Relaxed surfaces of LuScCl6 (R-3)

Miller indices refer to the conventional cell with roughly a = 6.3 Å, c = 17.5 Å. A slab's termination, or an adsorbate's site, needn't be the most stable one. Unless it was free, the lattice is the bulk crystal's, which may come from another functional.

A (01-12) slab with CO added as an adsorbate (CCl12Lu2OSc2), relaxed in r2SCAN with the first 9 atoms held:
18
Lattice="6.379 0 0 0 6.8975 0 0 0 24.6848" pbc="T T F"
Cl 2.316 3.777 6.17
Cl 4.552 6.138 7.909
Cl 5.381 2.547 7.975
Lu 3.179 3.934 8.376
Sc 6.285 0.544 9.081
Cl 2.054 1.748 9.334
Cl 1.19 5.349 9.361
Cl 4.224 4.182 10.958
Cl 5.344 0.764 11.227
Cl 1.183 3.203 12.714
Cl 2.098 6.548 12.747
Sc 3.308 4.422 13.158
Lu 0.094 1.039 13.709
Cl 4.273 2.383 14.19
Cl 5.173 5.708 14.23
C 2.364 4.627 15.443
Cl 1.012 1.253 15.916
O 1.977 4.717 16.49

A (01-12) slab with CO added as an adsorbate (CCl12Lu2OSc2), relaxed in r2SCAN with the first 9 atoms held:
18
Lattice="6.379 0 0 0 6.8975 0 0 0 24.6848" pbc="T T F"
Cl 2.316 3.777 6.17
Cl 4.552 6.138 7.909
Cl 5.381 2.547 7.975
Lu 3.179 3.934 8.376
Sc 6.285 0.544 9.081
Cl 2.054 1.748 9.334
Cl 1.19 5.349 9.361
Cl 4.224 4.182 10.958
Cl 5.344 0.764 11.227
Cl 1.2 3.189 12.71
Cl 2.098 6.536 12.726
Sc 3.315 4.418 13.147
Lu 0.105 1.027 13.709
Cl 4.287 2.389 14.177
Cl 5.165 5.707 14.213
O 2.334 4.632 15.382
Cl 1.005 1.213 15.926
C 1.844 4.676 16.403
